Relaxed surfaces of Ti3V9MgO16 (R-3m)

Miller indices refer to the conventional cell with roughly a = 6.0 Å, c = 29.2 Å. A slab's termination, or an adsorbate's site, needn't be the most stable one. Unless it was free, the lattice is the bulk crystal's, which may come from another functional.

A (10-14) slab (4 Mg, 64 O, 12 Ti and 36 V atoms), relaxed in r2SCAN+U with the first 58 atoms held:
116
Lattice="6.0104 0 0 0 12.0914 0 0 0 30.8365" pbc="T T F"
O 3.005 9.072 11.623
V 1.497 1.533 11.746
O 3.015 3.016 11.741
O 0.029 3.09 11.739
O 2.997 0.026 11.761
V 4.568 1.579 11.781
O 3.034 5.985 11.815
O 0.009 6.06 11.813
V 1.563 7.497 11.773
V 4.502 7.542 11.808
O 6.003 9.05 11.793
V 1.472 10.553 11.776
V 4.477 10.614 11.778
O 0 0.003 11.931
Ti 2.998 4.471 12.888
Ti 0.001 0 13.914
V 2.999 0 13.914
O 1.402 1.42 13.909
O 4.592 1.417 13.916
V 5.99 3.037 13.861
O 1.467 4.546 13.94
O 4.533 4.559 13.911
Mg 0.005 6.046 13.914
O 1.467 7.546 13.887
O 4.533 7.532 13.916
O 1.402 10.671 13.919
O 4.592 10.675 13.912
V 5.99 9.055 13.966
Ti 2.998 7.62 14.94
O 0 12.088 15.897
V 4.477 1.478 16.05
O 6.003 3.042 16.035
V 4.502 4.549 16.019
O 0.009 6.031 16.014
O 3.034 6.106 16.012
V 4.568 10.513 16.047
V 1.472 1.538 16.051
V 1.563 4.594 16.054
O 0.029 9.001 16.089
O 3.015 9.076 16.087
V 1.497 10.558 16.081
O 2.997 12.065 16.066
O 3.005 3.019 16.204
Ti 6.003 7.487 17.161
V 2.984 6.052 18.135
O 1.587 1.599 18.185
O 4.408 1.596 18.192
Ti 3.006 3.016 18.187
V 6.004 3.016 18.187
O 1.587 4.432 18.189
O 4.408 4.436 18.182
O 1.528 7.575 18.185
O 4.472 7.561 18.214
Mg 3.01 9.061 18.187
O 1.528 10.548 18.19
O 4.472 10.561 18.161
V 2.984 12.07 18.24
Ti 6.003 10.636 19.213
O 0.062 6.032 7.201
V 1.399 7.549 7.548
O 5.922 9.091 7.533
V 1.517 10.601 7.542
O 3.104 11.799 7.499
O 0.032 3.114 7.637
O 2.906 3.393 7.61
V 1.457 4.514 7.617
V 4.534 4.583 7.555
O 2.906 6.065 7.592
V 4.552 7.419 7.553
O 0.023 12.048 7.587
O 3.045 9.025 7.665
V 4.589 10.676 7.711
Ti 0.019 1.515 8.566
V 3.033 12.08 9.514
O 1.56 1.511 9.623
O 4.497 1.525 9.647
Mg 3.021 3.008 9.572
O 1.497 4.57 9.65
O 4.452 4.589 9.646
O 1.524 7.613 9.636
O 4.405 7.629 9.645
Ti 2.942 8.986 9.626
O 1.596 10.448 9.632
V 2.958 6.052 9.713
V 5.986 9.047 9.658
O 4.392 10.443 9.67
Ti 5.978 4.606 10.68
O 0.007 0.039 20.308
V 1.547 1.435 20.313
V 4.52 1.471 20.335
O 3.024 3.028 20.278
O 5.993 3.014 20.323
V 1.453 4.529 20.311
V 4.491 4.61 20.29
O 2.985 6.058 20.334
V 1.497 7.589 20.302
V 4.565 7.622 20.349
O 0.022 9.126 20.283
O 3.016 9.072 20.313
O 3.035 12.054 20.348
O 0.02 6.022 20.41
Ti 2.999 10.54 21.497
O 1.379 1.58 22.41
Ti 2.95 2.813 22.352
V 5.999 3.096 22.44
O 1.619 4.45 22.443
O 4.517 4.587 22.442
Ti 5.984 6.08 22.415
V 5.948 9.077 22.378
O 1.428 10.592 22.421
O 4.558 10.64 22.444
Mg 0.014 12.058 22.367
O 4.496 1.665 22.452
V 2.991 6.113 22.471
O 1.337 7.422 22.469
O 4.569 7.46 22.483

A (1 0 -1 10) slab (6 Mg, 96 O, 18 Ti and 54 V atoms), relaxed in r2SCAN+U:
174
Lattice="6.0104 0 0 0 20.0368 0 0 0 30.1971" pbc="T T F"
V 3.825 12.708 7.736
V 5.059 17.462 7.709
O 3.89 16.021 7.772
O 2.397 11.379 8.014
O 2.416 1.128 8.135
O 0.962 6.181 8.111
O 5.307 11.417 8.075
O 0.711 16.318 8.14
O 5.494 1.069 8.157
O 3.87 6.067 8.154
V 2.347 15.136 8.62
V 3.901 19.918 8.617
Ti 0.983 0.166 8.731
V 5.452 4.916 8.722
V 2.438 5.059 8.71
Ti 0.867 7.925 8.711
Mg 3.873 10.082 8.73
V 5.338 15 8.718
Ti 0.863 11.857 8.927
O 5.534 18.676 9.216
O 2.477 8.696 9.256
O 5.266 8.697 9.283
O 0.876 13.676 9.32
O 2.234 18.767 9.334
O 0.995 3.657 9.391
O 3.855 3.673 9.437
O 3.826 13.698 9.448
V 2.417 2.223 9.933
V 5.412 2.235 9.887
V 3.871 7.214 9.882
V 0.906 17.3 10.009
O 0.894 0.84 10.51
O 0.912 10.943 10.547
O 3.956 0.824 10.616
O 2.501 5.734 10.65
O 3.883 10.909 10.619
O 5.411 15.833 10.619
O 2.355 15.854 10.572
O 5.314 5.761 10.659
Ti 3.864 12.705 11.044
V 2.384 9.536 11.209
V 5.44 9.591 11.213
V 5.476 19.448 11.248
Ti 3.954 4.445 11.289
V 0.912 4.489 11.285
Mg 0.895 14.537 11.252
V 2.407 19.547 11.283
Ti 3.882 16.383 11.509
O 2.509 3.2 11.863
O 5.336 3.182 11.864
O 3.885 8.179 11.868
O 5.417 13.192 11.899
O 3.917 18.184 11.918
O 0.885 8.222 12.015
O 2.333 13.193 11.95
O 0.941 18.129 11.979
V 2.361 6.758 12.54
V 5.367 6.812 12.523
V 0.856 11.786 12.498
V 3.903 1.752 12.587
O 3.899 5.351 13.043
O 3.913 15.474 13.126
O 2.438 0.384 13.216
O 5.388 0.359 13.16
O 0.887 5.413 13.234
O 2.28 10.343 13.219
O 5.479 10.338 13.225
O 0.896 15.413 13.162
Ti 0.889 17.222 13.584
Ti 0.885 9.049 13.825
V 3.881 9.062 13.821
V 2.442 14.136 13.83
V 5.389 14.079 13.809
Mg 3.913 19.072 13.831
V 2.468 3.984 13.861
V 5.401 4.039 13.863
Ti 0.897 0.897 14.09
O 2.29 7.775 14.431
O 5.473 7.773 14.423
O 3.94 2.632 14.532
O 0.911 2.707 14.503
O 0.872 12.715 14.463
O 2.428 17.736 14.477
O 5.363 17.727 14.502
O 3.889 12.771 14.627
V 5.359 11.303 15.136
V 2.354 11.362 15.111
V 3.873 16.33 15.072
V 0.868 6.335 15.175
O 0.884 9.893 15.621
O 2.358 4.938 15.746
O 0.935 20.033 15.716
O 3.916 19.958 15.744
O 5.434 4.929 15.771
O 3.877 9.95 15.785
O 2.467 14.892 15.824
O 5.296 14.89 15.817
Ti 3.902 1.731 16.158
Mg 0.908 3.593 16.416
V 5.447 8.529 16.417
V 2.384 8.586 16.438
V 0.876 13.603 16.426
Ti 3.89 13.616 16.421
V 2.396 18.626 16.385
V 5.473 18.682 16.386
Ti 3.895 5.443 16.664
O 5.443 2.245 17.031
O 2.474 12.327 17.023
O 5.285 12.322 17.028
O 3.892 17.252 17.014
O 2.383 2.269 17.088
O 0.908 7.191 17.122
O 3.901 7.252 17.086
O 0.893 17.313 17.204
V 0.898 0.876 17.66
V 3.861 10.879 17.749
V 2.362 15.853 17.724
V 5.366 15.907 17.707
O 3.89 14.443 18.232
O 0.912 4.481 18.329
O 3.946 4.536 18.269
O 2.412 9.473 18.348
O 5.338 9.472 18.297
O 0.88 14.485 18.38
O 2.331 19.483 18.384
O 5.514 19.465 18.384
Ti 0.876 6.282 18.739
V 5.412 3.118 18.964
V 2.471 3.217 19
Mg 3.9 8.128 18.995
V 2.435 13.074 19.034
V 5.389 13.129 19.038
Ti 0.949 18.22 18.958
V 3.917 18.176 18.962
Ti 0.858 9.96 19.202
O 0.95 1.804 19.632
O 2.405 6.832 19.629
O 0.878 11.756 19.628
O 2.309 16.904 19.588
O 5.507 16.931 19.598
O 3.9 1.788 19.737
O 5.36 6.811 19.675
O 3.917 11.722 19.701
V 3.911 5.365 20.239
V 5.422 0.405 20.314
V 2.407 0.392 20.36
V 0.866 15.451 20.365
O 0.821 8.968 20.798
O 0.85 18.992 20.81
O 5.239 3.898 20.913
O 3.882 8.989 20.927
O 4 19.008 20.856
O 2.529 3.989 21.032
O 2.261 13.968 20.964
O 5.482 13.969 20.991
Ti 3.869 10.808 21.32
Ti 3.989 2.462 21.517
V 2.332 7.666 21.53
Mg 0.868 12.583 21.518
Ti 3.873 14.74 21.537
V 5.444 17.606 21.537
V 2.446 17.749 21.525
V 0.896 2.746 21.63
V 5.351 7.529 21.628
O 5.422 1.5 22.113
O 2.489 1.559 22.09
O 3.716 6.347 22.108
O 3.967 16.484 22.136
O 0.865 16.598 22.093
O 2.302 11.248 22.172
O 5.402 11.286 22.234
V 2.053 5.204 22.537
O 0.885 6.645 22.475
V 0.82 9.957 22.511

A (10-11) slab (4 Mg, 64 O, 12 Ti and 36 V atoms, net moment 1 μB), relaxed in r2SCAN+U with the first 50 atoms held:
116
Lattice="10.4772 0 0 -3.4835 11.5505 0 0 0 25.5909" pbc="T T F"
O 1.82 0.584 10.594
O 0.078 6.359 10.594
Ti 3.571 1.128 10.883
Ti 1.829 6.903 10.883
V 0.058 1.62 11.167
V -0.828 4.514 11.188
V 4.339 4.519 11.191
V -1.684 7.396 11.167
V -2.57 10.289 11.188
V 2.597 10.294 11.191
O 7.819 5.552 11.711
O 6.077 11.327 11.711
O 8.765 2.69 11.835
O 2.613 5.537 11.849
O 7.023 8.466 11.835
O 0.871 11.312 11.849
O 3.477 2.699 11.86
O 1.735 8.474 11.86
V 7.881 0.881 12.465
Mg 1.755 3.729 12.483
V 6.994 3.735 12.473
V 6.14 6.657 12.465
Mg 0.013 9.504 12.483
V 5.252 9.51 12.473
O 0.866 1.936 13.102
O 0.033 4.754 13.112
O 5.223 4.781 13.108
O -0.876 7.712 13.102
O -1.708 10.529 13.112
O 3.481 10.556 13.108
O 6.176 1.918 13.231
O 4.434 7.693 13.231
V 5.194 0.089 13.753
V 4.341 2.872 13.785
V -0.831 2.964 13.841
V 3.453 5.864 13.753
V 2.599 8.647 13.785
V -2.572 8.74 13.841
Ti 1.681 0.568 14.061
Ti -0.061 6.343 14.061
O 3.432 1.074 14.412
O 8.613 1.19 14.449
O 7.812 3.894 14.435
O 2.644 4 14.359
O 1.69 6.849 14.412
O 6.872 6.966 14.449
O 6.07 9.669 14.435
O 0.902 9.775 14.359
V 6.106 5.05 15.005
V 4.364 10.825 15.005
Mg 1.666 6.853 7.558
Mg 3.337 1.076 7.662
O 1.767 2.124 8.024
O 0.894 5.099 8.042
O 0.053 7.885 8.043
O -0.843 10.867 8.025
O 6.038 4.995 8.17
O 4.301 10.79 8.167
V 0.886 0.321 8.749
V 6.144 0.294 8.734
V 5.275 3.204 8.681
V -0.831 6.099 8.747
V 4.402 6.128 8.688
V 3.59 8.925 8.65
Ti 1.693 3.724 8.919
Ti -0.033 9.476 8.917
O 3.494 4.228 9.205
O 1.756 9.995 9.205
O 9.572 1.252 9.341
O 4.423 1.382 9.268
O 7.847 7.033 9.339
O 2.674 7.147 9.295
O 8.647 4.333 9.35
O 6.909 10.112 9.351
Ti 7.033 5.332 9.677
Ti 5.286 11.065 9.684
V 7.922 2.424 9.805
V 6.155 8.19 9.79
O 7.161 0.52 10.52
O 6.219 3.583 10.494
O 5.417 6.277 10.516
O 4.467 9.371 10.51
O 0.898 3.468 10.586
O -0.841 9.239 10.585
Ti 7 2.179 14.993
Ti 5.258 7.954 14.992
O 0.821 0.31 15.622
O 5.362 3.087 15.649
O -0.921 6.085 15.622
O 3.621 8.863 15.65
O 6.17 0.486 15.655
O 4.429 6.262 15.656
O 0.035 3.222 15.811
O -1.706 8.997 15.812
Ti 1.858 3.779 16.035
Ti 0.117 9.554 16.035
V 9.664 1.344 16.24
V 8.782 4.32 16.249
V 7.923 7.12 16.24
V 7.04 10.095 16.248
V 4.22 1.346 16.492
V 2.478 7.121 16.492
O 7.854 2.432 16.87
O 2.811 2.523 16.878
O 6.98 5.328 16.885
O 1.97 5.351 16.878
O 6.113 8.208 16.87
O 1.07 8.298 16.878
O 0.228 11.126 16.878
O 5.238 11.103 16.885
V 6.089 3.468 17.524
V 4.348 9.243 17.525
V 6.928 0.642 17.565
V 5.187 6.419 17.566
O 5.418 1.706 18.09
O 3.676 7.481 18.09

A (11-26) slab (4 Mg, 64 O, 12 Ti and 36 V atoms, net moment 2 μB), relaxed in r2SCAN+U with the first 45 atoms held:
116
Lattice="10.4605 0 0 3.4891 11.5639 0 0 0 24.8742" pbc="T T F"
V 7.858 0.724 10.565
V 2.574 0.773 10.613
Mg 8.716 3.593 10.591
V 4.343 6.45 10.599
V 5.23 9.369 10.582
Ti 10.461 9.372 10.587
V 9.628 6.47 10.664
Ti 5.232 2.992 10.942
O 1.736 2.613 11.215
O 7.008 2.55 11.23
O 7.873 5.412 11.195
O 3.487 8.29 11.236
O 8.842 8.393 11.183
O 9.646 11.094 11.18
O 2.627 5.421 11.262
O 4.412 11.185 11.341
V 10.494 1.505 11.831
V 7.827 10.158 11.832
V 12.169 7.216 11.874
V 13.094 10.116 11.857
O 11.275 9.107 12.389
O 8.715 0.444 12.491
O 4.345 3.348 12.523
O 9.559 3.292 12.485
O 5.194 6.202 12.527
O 6.049 9.209 12.543
O 3.36 0.349 12.559
O 10.466 6.159 12.576
Ti 6.97 5.742 12.786
V 2.628 2.286 13.132
V 10.461 10.931 13.149
V 7.804 2.335 13.18
Mg 3.486 5.155 13.159
V 4.398 8.032 13.232
V 9.574 8.012 13.166
Ti 5.23 10.934 13.155
Ti 10.462 4.554 13.509
O 0.927 1.092 13.748
O 1.778 4.112 13.798
O 6.967 4.175 13.782
O 2.643 6.974 13.763
O 7.857 6.983 13.829
O 8.717 9.852 13.804
O 3.612 9.955 13.75
O 6.153 1.183 13.909
O 9.445 0.254 7.418
O 10.382 3.016 7.466
O 5.073 3.107 7.484
O 5.941 6.073 7.463
O 6.729 8.934 7.541
O 4.023 0.228 7.574
O 12.116 8.972 7.633
Ti 6.736 2.604 7.928
V 11.593 10.755 8.044
Mg 3.465 2.072 8.107
V 9.651 4.702 8.054
Ti 5.428 7.696 8.097
V 10.462 7.851 8.075
V 6.135 10.702 8.063
V 4.363 4.956 8.176
Ti 10.417 1.483 8.352
O 6.974 0.83 8.6
O 1.731 0.936 8.642
O 3.678 6.921 8.624
O 2.659 3.859 8.705
O 7.876 3.924 8.668
O 8.848 6.659 8.737
O 4.424 9.477 8.658
O 9.691 9.637 8.731
V 7.909 8.498 9.246
V 2.738 8.63 9.192
V 8.697 11.468 9.241
V 6.996 5.701 9.251
O 10.427 4.662 9.926
O 6.106 7.544 9.883
O 11.348 7.667 9.94
O 6.927 10.412 9.929
O 4.332 1.705 9.974
O 9.551 1.813 9.983
O 5.264 4.615 10.02
O 12.106 10.347 9.97
Ti 1.757 4.175 10.215
V 4.376 0.124 14.413
V 9.549 0.163 14.379
V 5.275 3.05 14.37
V 6.95 8.831 14.499
O 5.988 10.705 14.993
O 8.572 1.906 15.101
O 3.425 2.011 15.107
O 4.272 4.799 15.056
O 9.536 4.929 15.109
O 10.399 7.759 15.13
O 11.246 10.773 15.12
O 5.225 7.82 15.179
Ti 12.174 7.273 15.376
V 1.62 0.959 15.729
V 2.485 3.913 15.738
Mg 8.589 6.73 15.666
V 4.229 9.572 15.695
V 7.829 3.814 15.766
Ti 5.398 6.079 15.847
V 9.516 9.594 15.797
Ti 7.047 0.905 15.936
O 8.042 8.529 16.204
O 6.162 2.663 16.292
O 12.094 5.69 16.304
O 13.899 11.424 16.328
O 8.829 11.537 16.297
O 7.07 5.61 16.359
O 2.583 8.521 16.382
O 1.017 2.698 16.609
V 4.515 1.692 16.748
V 10.552 4.423 16.753
V 9.643 1.764 16.872
V 12.214 10.32 16.881
O 7.986 0.624 17.456
